Relaxed crystal structures

CaMn4O8 (P-1), relaxed in r2SCAN+U+rVV10:
{"group": "P-1", "cell": {"a": 5.703, "b": 5.789, "c": 5.818, "alpha": 89.66, "beta": 62.67, "gamma": 74.22}, "sites": [["Ca", "1a", 0, 0, 0], ["Mn", "2i", 0.0008, 0.4981, 0.7458], ["Mn", "2i", 0.4911, 0.5231, 0.255], ["O", "2i", 0.2137, 0.3137, 0.9054], ["O", "2i", 0.2204, 0.3307, 0.3986], ["O", "2i", 0.2455, 0.6909, 0.1365], ["O", "2i", 0.2523, 0.6818, 0.6505]]}

BaMn2O4 (Ama2), relaxed in r2SCAN+U+rVV10:
{"group": "Ama2", "cell": {"a": 9.928, "b": 10.636, "c": 3.437}, "sites": [["Ba", "4b", 0.25, 0.412, 0.05], ["Mn", "8c", 0.0699, 0.1526, 0.0594], ["O", "4a", 0, 0, 0.287], ["O", "4b", 0.25, 0.0965, 0.0451], ["O", "8c", 0.0975, 0.2621, 0.5914]]}

PbMn2O4 (Ama2), relaxed in r2SCAN:
{"group": "Ama2", "cell": {"a": 9.787, "b": 10.41, "c": 3.429}, "sites": [["Pb", "4b", 0.25, 0.416, 0.05], ["Mn", "8c", 0.0687, 0.151, 0.1386], ["O", "4a", 0, 0, 0.393], ["O", "4b", 0.25, 0.0834, 0.1105], ["O", "8c", 0.0979, 0.2597, 0.6788]]}

SrMn2O4 (Ama2), relaxed in r2SCAN:
{"group": "Ama2", "cell": {"a": 9.77, "b": 10.254, "c": 3.294}, "sites": [["Sr", "4b", 0.25, 0.4049, 0.05], ["Mn", "8c", 0.0689, 0.1456, 0.0627], ["O", "4a", 0, 0, 0.3702], ["O", "4b", 0.25, 0.0822, 0.0432], ["O", "8c", 0.1017, 0.2675, 0.5925]]}

PbMn2O4 (P21/m), relaxed in r2SCAN+U+rVV10:
{"group": "P2_1/m", "cell": {"a": 3.244, "b": 10.112, "c": 5.147, "beta": 99.32}, "sites": [["Pb", "2e", 0.9838, 0.25, 0.8077], ["Mn", "4f", 0.658, 0.0668, 0.28], ["O", "2a", 0, 0, 0], ["O", "2e", 0.5894, 0.25, 0.155], ["O", "4f", 0.3023, 0.0981, 0.5336]]}
